Relaxed structures: Im-3m Nb(110) on Fm-3m LiF(100)

3 cells of Nb(110) on 3 of LiF(100), with [1-1-1] along [011]; the film is strained by +4.3% and −1.7% in the plane and −1.8% along its normal. The learned potential PET-MAD placed the film on the substrate, for up to three pairs of terminations. DFT then relaxed up to 6 Å on each side of the interface, with the rest of the substrate held and the rest of the film rigid, and the same atoms of each slab alone.

The interface (F27Li27Nb15), relaxed in r2SCAN+rVV10:
69
Lattice="2.8046 0 0 0 8.4139 0 0 0 40.96" pbc="T T F"
F 1.407 1.402 6.735
F 1.407 4.207 6.735
F 1.407 7.011 6.735
Li 0.002 2.803 6.818
Li 0.002 5.607 6.818
Li 0.002 8.412 6.818
F 0.003 -0.001 8.762
Li 1.407 1.404 8.751
F 0.003 2.804 8.762
Li 1.407 4.209 8.751
F 0.003 5.609 8.762
Li 1.407 7.013 8.751
Li 0 0 10.751
F 1.402 1.402 10.751
Li 0 2.805 10.751
F 1.402 4.207 10.751
Li 0 5.609 10.751
F 1.402 7.012 10.751
F 0 0 12.734
Li 1.402 1.402 12.734
F 0 2.805 12.734
Li 1.402 4.207 12.734
F 0 5.609 12.734
Li 1.402 7.012 12.734
Li 0 0 14.717
F 1.402 1.402 14.717
Li 0 2.805 14.717
F 1.402 4.207 14.717
Li 0 5.609 14.717
F 1.402 7.012 14.717
F 0 0 16.701
Li 1.402 1.402 16.701
F 0 2.805 16.701
Li 1.402 4.207 16.701
F 0 5.609 16.701
Li 1.402 7.012 16.701
F 1.407 1.395 18.693
Li 0 2.805 18.697
F 1.397 4.214 18.693
Li 2.8 5.612 18.696
F 1.402 7.011 18.691
Li 0.005 8.41 18.696
Li 1.423 1.401 20.68
F 2.804 2.805 20.658
Li 1.381 4.208 20.682
F 2.783 5.634 20.696
Li 1.402 7.011 20.683
F 0.021 8.387 20.693
F 1.487 1.393 22.617
Li 2.803 2.804 22.642
F 1.315 4.214 22.623
Li 0.071 0.03 22.674
Li 2.733 5.578 22.677
F 1.404 7.012 22.791
Nb 1.41 7.012 25.275
Nb 2.164 1.354 25.45
Nb 0.666 4.257 25.441
Nb 1.415 2.807 27.623
Nb 2.378 5.63 27.632
Nb 0.449 8.393 27.634
Nb 2.352 1.402 29.949
Nb 0.482 4.207 29.949
Nb 1.417 7.011 29.949
Nb 0.484 0 32.261
Nb 1.419 2.804 32.261
Nb 2.354 5.609 32.261
Nb 2.356 1.401 34.45
Nb 0.486 4.206 34.45
Nb 1.421 7.01 34.45

The strained slab of Im-3m Nb(110) alone (Nb15), relaxed in r2SCAN+rVV10:
15
Lattice="2.8046 0 0 0 8.4139 0 0 0 22.4" pbc="T T F"
Nb 2.354 1.402 6.681
Nb 0.483 4.206 6.681
Nb 1.418 7.011 6.682
Nb 0.483 0.001 8.903
Nb 1.417 2.806 8.903
Nb 2.352 5.61 8.903
Nb 2.351 1.404 11.2
Nb 0.482 4.209 11.2
Nb 1.417 7.013 11.2
Nb 0.484 0.002 13.512
Nb 1.418 2.806 13.512
Nb 2.353 5.611 13.512
Nb 2.356 1.403 15.701
Nb 0.486 4.207 15.701
Nb 1.421 7.012 15.701
